Relaxed structures: Im-3m Na(110) on Pm-3m Ba3SnO(100)

12 cells of Na(110) on 5 of Ba3SnO(100), with [001] along [012]; the film is strained by +2.8% and −3.1% in the plane and +0.9% along its normal. The learned potential PET-MAD placed the film on the substrate, for up to three pairs of terminations. DFT then relaxed up to 6 Å on each side of the interface, with the rest of the substrate held and the rest of the film rigid, and the same atoms of each slab alone.

The interface (Ba45Na48O15Sn15), relaxed in r2SCAN+rVV10:
123
Lattice="5.4378 10.8755 0 -10.8755 5.4378 0 0 0 38.4" pbc="T T F"
Ba -0.009 2.716 6.658
Ba -8.161 5.43 6.652
Ba -2.723 5.43 6.652
Ba 2.715 5.43 6.652
Ba -5.446 8.153 6.658
Ba -0.009 8.153 6.658
Ba -2.723 10.868 6.652
Ba 2.715 10.868 6.652
Ba -5.446 13.591 6.658
Ba -0.009 13.591 6.658
O -2.722 2.717 6.831
O -8.16 8.155 6.831
O -2.722 8.155 6.831
O 2.716 8.155 6.831
O -2.722 13.592 6.831
Sn -5.443 5.436 9.197
Sn -0.005 5.436 9.197
Sn -5.443 10.873 9.197
Sn -0.005 10.873 9.197
Sn 5.433 10.873 9.197
Ba -2.724 2.712 9.386
Ba -8.162 8.15 9.386
Ba -2.724 8.15 9.386
Ba 2.713 8.15 9.386
Ba -2.724 13.588 9.386
Ba -5.438 2.719 12.113
O -2.719 2.719 12.113
Ba 0 2.719 12.113
Ba -8.157 5.438 12.113
Ba -2.719 5.438 12.113
Ba 2.719 5.438 12.113
O -8.157 8.157 12.113
Ba -5.438 8.157 12.113
O -2.719 8.157 12.113
Ba 0 8.157 12.113
O 2.719 8.157 12.113
Ba -2.719 10.876 12.113
Ba 2.719 10.876 12.113
Ba -5.438 13.594 12.113
O -2.719 13.594 12.113
Sn 0 0 14.831
Ba -2.719 2.719 14.831
Sn -5.438 5.438 14.831
Sn 0 5.438 14.831
Ba -8.157 8.157 14.831
Ba -2.719 8.157 14.831
Ba 2.719 8.157 14.831
Sn -5.438 10.876 14.831
Sn 0 10.876 14.831
Ba -2.719 13.594 14.831
Ba -2.713 5.439 17.417
Ba -0.017 2.713 17.537
Ba -8.163 5.447 17.522
Ba -5.424 8.159 17.528
Ba -8.151 10.873 17.495
Ba -5.436 13.599 17.484
O -2.737 2.751 17.627
O -2.701 8.125 17.617
O -8.159 8.161 17.569
Ba 0.023 8.174 17.586
O 2.744 8.158 17.627
Ba -2.704 10.848 17.626
O -2.739 13.592 17.626
Ba -0.02 13.587 17.578
Ba 2.706 10.903 17.65
Sn -0.011 0.074 20.136
Sn 0.065 5.426 20.074
Sn -5.512 5.467 20.072
Sn -5.413 10.796 20.112
Ba -8.158 8.188 20.182
Sn -0.004 10.873 20.205
Ba -2.739 2.977 20.274
Ba -2.72 7.914 20.262
Ba 2.828 8.054 20.26
Ba -2.818 13.655 20.256
Na -2.717 10.719 22.376
Na 2.691 11.018 22.354
Na -7.735 5.444 22.625
Na 0.108 2.324 22.724
Na 2.141 5.446 22.739
Na -5.56 8.503 22.709
Na 0.136 8.921 22.86
Na -0.15 12.775 22.886
Na -1.093 5.644 23.023
Na -5.574 11.924 23.02
Na -5.373 15.181 23.03
Na -4.508 5.189 23.051
Na -2.075 3.591 25.617
Na 3.431 7.989 25.567
Na -3.536 13.671 25.57
Na -3.499 7.177 25.665
Na 1.649 4.113 25.811
Na -7.234 6.654 25.767
Na -1.852 10.533 25.783
Na 1.725 11.103 25.783
Na -5.585 10.165 25.95
Na -0.003 0.614 25.957
Na -5.596 3.445 25.982
Na 0.03 7.33 25.963
Na -2.802 1.997 28.873
Na 0.823 2.45 28.873
Na -8.24 4.716 28.873
Na -4.614 5.169 28.873
Na -0.989 5.622 28.873
Na 2.636 6.075 28.873
Na -6.427 8.341 28.873
Na -2.802 8.794 28.873
Na 0.823 9.247 28.873
Na 4.449 9.7 28.873
Na -4.614 11.966 28.873
Na -0.989 12.419 28.873
Na -0.083 0.642 31.853
Na -5.521 3.361 31.853
Na -1.895 3.814 31.853
Na 1.73 4.267 31.853
Na -7.333 6.532 31.853
Na -3.708 6.986 31.853
Na -0.083 7.439 31.853
Na 3.542 7.892 31.853
Na -5.521 10.158 31.853
Na -1.895 10.611 31.853
Na 1.73 11.064 31.853
Na -3.708 13.783 31.853

The strained slab of Im-3m Na(110) alone (Na48), relaxed in r2SCAN+rVV10:
48
Lattice="5.4378 10.8755 0 -10.8755 5.4378 0 0 0 22.4" pbc="T T F"
Na -0.997 12.421 6.748
Na -2.806 1.996 6.757
Na 0.813 2.452 6.751
Na -8.243 4.719 6.757
Na -4.611 5.177 6.752
Na -0.989 5.627 6.756
Na 2.635 6.08 6.762
Na -6.439 8.348 6.761
Na -2.807 8.791 6.753
Na 0.822 9.248 6.754
Na 4.444 9.706 6.758
Na -4.616 11.967 6.753
Na -0.082 0.64 9.701
Na -5.512 3.346 9.691
Na -1.897 3.814 9.695
Na 1.734 4.25 9.695
Na -7.325 6.519 9.696
Na -3.712 6.986 9.698
Na -0.085 7.432 9.696
Na 3.542 7.884 9.696
Na -5.518 10.159 9.696
Na -1.898 10.605 9.688
Na 1.726 11.052 9.698
Na -3.705 13.774 9.696
Na -2.803 1.991 12.672
Na 0.822 2.444 12.672
Na -8.241 4.71 12.672
Na -4.615 5.163 12.672
Na -0.99 5.616 12.672
Na 2.635 6.069 12.672
Na -6.428 8.335 12.672
Na -2.803 8.788 12.672
Na 0.822 9.242 12.672
Na 4.447 9.695 12.672
Na -4.615 11.96 12.672
Na -0.99 12.414 12.672
Na -0.084 0.636 15.652
Na -5.522 3.355 15.652
Na -1.896 3.808 15.652
Na 1.729 4.261 15.652
Na -7.334 6.527 15.652
Na -3.709 6.98 15.652
Na -0.084 7.433 15.652
Na 3.541 7.886 15.652
Na -5.522 10.152 15.652
Na -1.896 10.605 15.652
Na 1.729 11.058 15.652
Na -3.709 13.777 15.652

The interface (Ba45Na48O15Sn15), relaxed in r2SCAN+rVV10:
123
Lattice="5.4378 10.8755 0 -10.8755 5.4378 0 0 0 40.32" pbc="T T F"
Ba -2.728 2.722 7.013
Ba -8.166 8.16 7.013
Ba -2.728 8.16 7.013
Ba 2.71 8.16 7.013
Ba -2.728 13.598 7.013
Sn -0.01 0.01 7.487
Sn -5.448 5.447 7.487
Sn -0.01 5.447 7.487
Sn -5.448 10.885 7.487
Sn -0.01 10.885 7.487
O -2.735 2.726 9.753
O -8.173 8.164 9.753
O -2.735 8.164 9.753
O 2.702 8.164 9.753
O -2.735 13.602 9.753
Ba -5.439 2.728 9.906
Ba -0.001 2.728 9.906
Ba -8.165 5.444 9.906
Ba -2.727 5.444 9.906
Ba 2.711 5.444 9.906
Ba -5.439 8.166 9.906
Ba -0.001 8.166 9.906
Ba -2.727 10.882 9.906
Ba 2.711 10.882 9.906
Ba -5.439 13.604 9.906
Sn 0 0 12.61
Ba -2.719 2.719 12.61
Sn -5.438 5.438 12.61
Sn 0 5.438 12.61
Ba -8.157 8.157 12.61
Ba -2.719 8.157 12.61
Ba 2.719 8.157 12.61
Sn -5.438 10.876 12.61
Sn 0 10.876 12.61
Ba -2.719 13.594 12.61
Ba -5.438 2.719 15.329
O -2.719 2.719 15.329
Ba 0 2.719 15.329
Ba -8.157 5.438 15.329
Ba -2.719 5.438 15.329
Ba 2.719 5.438 15.329
O -8.157 8.157 15.329
Ba -5.438 8.157 15.329
O -2.719 8.157 15.329
Ba 0 8.157 15.329
O 2.719 8.157 15.329
Ba -2.719 10.876 15.329
Ba 2.719 10.876 15.329
Ba -5.438 13.594 15.329
O -2.719 13.594 15.329
Ba -2.73 2.712 18.044
Ba 2.741 8.12 18.04
Ba -8.154 8.158 18.04
Ba -2.705 8.16 18.043
Ba -2.737 13.63 18.039
Sn 0.002 10.875 18.146
Sn -0.003 0.002 18.16
Sn -5.43 5.445 18.157
Sn -0.004 5.43 18.157
Sn -5.43 10.873 18.16
O 2.725 8.137 20.537
O -8.152 8.157 20.545
O -2.715 13.614 20.537
O -2.721 2.703 20.573
O -2.707 8.172 20.572
Ba -5.455 2.748 20.793
Ba -0.018 2.707 20.782
Ba -2.717 5.434 20.789
Ba -8.152 5.473 20.843
Ba 0.016 8.126 20.791
Ba -5.414 8.169 20.783
Ba -8.155 10.844 20.847
Ba 2.692 10.847 20.77
Ba -2.687 10.901 20.769
Ba -5.434 13.594 20.838
Na -2.742 2.29 24.103
Na -2.686 8.55 24.109
Na -4.787 5.289 24.364
Na -0.638 5.547 24.359
Na 0.922 9.404 24.504
Na 4.58 9.958 24.503
Na -4.579 11.741 24.493
Na -0.895 12.273 24.498
Na 0.976 2.322 24.623
Na -6.417 8.486 24.621
Na -8.205 4.505 24.665
Na 2.779 6.298 24.684
Na -1.839 3.813 27.42
Na -3.628 7.027 27.427
Na -5.487 3.386 27.498
Na 0.019 7.451 27.499
Na -1.862 10.53 27.465
Na 1.839 11.187 27.461
Na 1.796 4.284 27.585
Na -7.265 6.548 27.582
Na 3.625 8.011 27.606
Na -3.659 13.702 27.599
Na 0.03 0.64 27.668
Na -5.497 10.196 27.662
Na -2.724 2.015 30.654
Na 0.901 2.468 30.654
Na -8.162 4.734 30.654
Na -4.537 5.187 30.654
Na -0.911 5.64 30.654
Na 2.714 6.093 30.654
Na -6.349 8.359 30.654
Na -2.724 8.812 30.654
Na 0.901 9.265 30.654
Na 4.527 9.718 30.654
Na -4.536 11.984 30.654
Na -0.911 12.437 30.654
Na -0.005 0.659 33.634
Na -5.442 3.378 33.634
Na -1.817 3.832 33.634
Na 1.808 4.285 33.634
Na -7.255 6.55 33.634
Na -3.63 7.003 33.634
Na -0.005 7.457 33.634
Na 3.62 7.91 33.634
Na -5.442 10.175 33.634
Na -1.817 10.629 33.634
Na 1.808 11.082 33.634
Na -3.63 13.801 33.634
